Relaxed structures from a DFT study of a free-standing (011) film of 8 cation layers cut from polar orthorhombic (Pca21) HfO2; polar axis c, with 3 HCl taken up on each face per 37 Å² cell

They can include metastable forms, forms that only their symmetry keeps from distorting, and reference structures, such as a clean host or a free molecule. Many lattices were held, and may come from another functional. Learned potentials proposed many of the starting structures, and made any amorphous part.

A film (6 Cl, 6 H, 16 Hf and 32 O atoms), relaxed in r2SCAN+rVV10:
60
Lattice="5.2247 0 0 0 7.1084 0 0 0 31.6" pbc="T T F"
Cl 4.306 7.054 7.003
Cl 0.59 3.609 7.146
H 1.451 5.623 7.382
H 2.555 6.788 7.484
O 1.647 6.494 7.792
H 3.64 1.759 8.299
Cl 3.327 4.493 9.031
O 4.088 1.739 9.159
Hf 0.249 0.021 9.274
O 1.469 1.639 9.357
Hf 0.351 3.33 9.576
O 0.741 5.256 9.936
O 3.985 6.908 10.824
Hf 2.842 1.644 10.992
O 1.366 0.125 11.248
Hf 2.418 5.438 11.25
O 4.513 2.839 11.296
O 1.769 3.377 11.369
O 3.806 5.111 12.736
O 1.208 5.372 12.939
Hf 5.058 7.011 12.856
O 3.316 1.074 12.958
Hf 0.165 3.547 13.021
O 0.743 1.596 13.433
O 4.056 3.31 14.547
O 1.477 3.602 14.709
Hf 2.816 5.223 14.706
Hf 2.472 1.73 14.768
O 4.555 6.436 14.768
O 1.868 6.903 15.165
O 3.82 1.461 16.344
Hf 5.115 3.43 16.409
O 1.196 1.809 16.478
O 3.389 4.728 16.578
Hf 0.209 7.058 16.609
O 0.824 5.109 16.929
O 1.603 0 18.202
Hf 2.846 1.631 18.236
O 4.5 2.98 18.236
O 4.136 6.825 18.325
Hf 2.437 5.205 18.422
O 1.768 3.249 18.695
O 1.03 5.301 19.963
O 3.65 1.684 20.13
Hf 0.082 3.247 20.122
O 3.765 4.797 20.112
Hf 4.908 6.819 20.234
O 0.922 1.253 20.609
O 1.627 3.4 21.487
O 3.321 6.821 21.53
Hf 2.482 1.572 21.951
Hf 2.771 4.91 21.973
O 4.109 3.157 22.129
Cl 0.716 6.197 22.734
H 4.714 3.046 22.904
O 3.537 0.929 23.804
Cl 1.098 2.254 24.011
H 3.678 7.082 23.995
Cl 3.326 5.024 24.342
H 3.144 1.322 24.597

A film (6 Cl, 6 H, 16 Hf and 32 O atoms), relaxed in r2SCAN+rVV10:
60
Lattice="5.2247 0 0 0 7.1084 0 0 0 32.9" pbc="T T F"
H 3.743 2.259 6.986
H 2.239 2.195 7.445
O 3.098 1.719 7.47
Cl 0.525 3.417 7.61
Cl 0.421 6.801 7.641
H 3.572 1.674 8.688
Cl 3.371 4.649 9.453
O 4.073 1.634 9.693
O 1.464 1.651 9.938
Hf 0.232 0.026 9.957
Hf 0.312 3.309 10.076
O 0.82 5.231 10.408
Hf 2.863 1.644 11.509
O 4.004 6.872 11.462
O 1.4 0.091 11.811
O 4.48 2.924 11.801
Hf 2.422 5.382 11.798
O 1.77 3.361 11.895
O 3.775 5.089 13.325
Hf 5.051 6.992 13.425
O 3.347 1.138 13.505
O 1.179 5.341 13.481
Hf 0.145 3.519 13.585
O 0.747 1.577 13.972
O 4.086 3.322 15.137
Hf 2.489 1.738 15.307
O 1.482 3.576 15.259
Hf 2.801 5.181 15.267
O 4.523 6.444 15.321
O 1.884 6.896 15.714
O 3.809 1.53 16.886
O 1.215 1.798 17.068
Hf 5.087 3.391 17.085
O 3.365 4.647 17.144
Hf 0.174 7.082 17.101
O 0.783 5.119 17.481
O 4.054 6.854 18.644
Hf 2.779 1.623 18.797
O 1.419 0.009 18.863
O 4.507 2.84 18.945
Hf 2.467 5.288 18.917
O 1.856 3.334 19.282
O 3.839 5.103 20.436
Hf 5.076 6.932 20.546
O 3.312 0.997 20.681
O 1.234 5.345 20.694
Hf 0.145 3.5 20.795
O 0.75 1.524 21.064
O 3.863 3.229 22.08
Hf 2.752 5.025 22.345
Hf 2.46 1.764 22.393
O 4.46 6.319 22.445
O 1.387 3.491 22.468
O 1.794 6.87 22.862
H 4.69 6.703 23.304
H 1.643 6.859 23.829
Cl 3.464 1.491 24.545
Cl 3.133 4.816 24.71
H 1.62 5.933 25.89
Cl 0.651 6.797 25.914

A film (6 Cl, 6 H, 16 Hf and 32 O atoms), relaxed in r2SCAN+rVV10:
60
Lattice="5.2247 0 0 0 7.1084 0 0 0 32.5" pbc="T T F"
H 2.352 0.85 7.021
O 2.934 1.651 7.048
H 2.254 2.398 7.069
Cl 0.587 3.427 7.177
Cl 0.564 6.802 7.177
H 3.444 1.648 7.98
Cl 3.407 4.705 8.969
O 4.108 1.607 9.274
Hf 0.23 0.018 9.546
O 1.481 1.63 9.484
Hf 0.306 3.278 9.636
O 0.834 5.213 9.951
Hf 2.888 1.629 11.043
O 4.009 6.844 11.045
O 1.402 0.079 11.363
O 4.438 2.988 11.357
O 1.754 3.336 11.427
Hf 2.416 5.353 11.354
O 3.747 5.088 12.911
O 1.155 5.319 13.023
Hf 5.045 6.978 12.999
O 3.356 1.152 13.058
Hf 0.125 3.506 13.144
O 0.744 1.571 13.522
O 4.083 3.316 14.708
O 1.477 3.567 14.817
Hf 2.787 5.172 14.84
Hf 2.485 1.732 14.858
O 4.509 6.444 14.891
O 1.868 6.893 15.256
O 3.801 1.524 16.447
O 1.211 1.792 16.628
Hf 5.085 3.385 16.649
O 3.365 4.643 16.714
Hf 0.168 7.08 16.663
O 0.786 5.116 17.033
O 4.049 6.85 18.207
O 1.413 0.004 18.426
Hf 2.772 1.619 18.356
O 4.501 2.833 18.508
Hf 2.461 5.284 18.482
O 1.848 3.33 18.842
O 3.832 5.099 20
Hf 5.068 6.928 20.109
O 3.305 0.993 20.243
O 1.226 5.34 20.257
Hf 0.137 3.495 20.358
O 0.742 1.52 20.628
O 3.855 3.225 21.643
Hf 2.744 5.021 21.909
Hf 2.453 1.759 21.955
O 1.38 3.486 22.031
O 4.453 6.315 22.009
O 1.787 6.866 22.426
H 4.678 6.703 22.868
H 1.632 6.855 23.393
Cl 3.463 1.486 24.105
Cl 3.125 4.812 24.274
H 1.617 5.935 25.457
Cl 0.647 6.798 25.479

A film (6 Cl, 6 H, 16 Hf and 32 O atoms), relaxed in r2SCAN+rVV10:
60
Lattice="5.2247 0 0 0 7.1084 0 0 0 32" pbc="T T F"
H 2.372 0.782 7.035
O 3.013 1.561 7.024
H 2.369 2.339 7.037
Cl 0.703 3.403 7.142
Cl 0.715 6.811 7.15
H 3.515 1.56 7.921
Cl 3.619 5.091 8.814
O 4.204 1.554 9.329
O 1.531 1.567 9.45
Hf 0.351 3.231 9.571
Hf 0.359 6.997 9.575
O 1.039 5.11 9.863
Hf 2.952 1.557 10.984
O 4.249 3.392 11.179
O 4.244 6.818 11.169
O 1.674 3.201 11.336
Hf 2.588 5.118 11.302
O 1.681 7.025 11.306
O 1.069 5.13 12.898
O 3.61 1.529 12.958
Hf 0.029 3.333 13.045
O 3.677 5.116 13.058
Hf 5.202 6.89 13.065
O 0.922 1.542 13.274
Hf 2.568 1.552 14.75
O 4.15 3.313 14.791
O 1.564 3.395 14.753
Hf 2.645 5.125 14.84
O 4.182 6.888 14.825
O 1.554 6.833 14.857
O 3.627 1.532 16.576
O 1.027 1.612 16.553
Hf 5.165 3.314 16.552
O 3.653 5.133 16.609
Hf 0.026 6.888 16.648
O 1.023 5.037 16.651
O 1.667 6.9 18.115
O 4.146 3.315 18.316
Hf 2.621 1.557 18.357
Hf 2.564 5.102 18.367
O 1.516 3.307 18.542
O 4.184 6.903 18.451
Hf 5.214 3.312 20.109
O 0.981 5.306 20.115
O 0.97 1.339 20.159
O 3.63 1.711 20.223
O 3.623 4.952 20.203
Hf 4.854 6.881 20.378
O 1.576 3.325 21.508
Hf 2.28 5.168 21.85
O 3.471 6.878 21.847
Hf 2.262 1.462 21.884
O 0.905 6.845 22.17
Cl 4.251 3.374 22.574
H 0.362 6.847 23.094
Cl 2.032 1.648 24.234
Cl 2.175 5.093 24.283
O 4.851 6.893 24.301
H 4.035 6.362 24.354
H 0.23 6.557 24.976
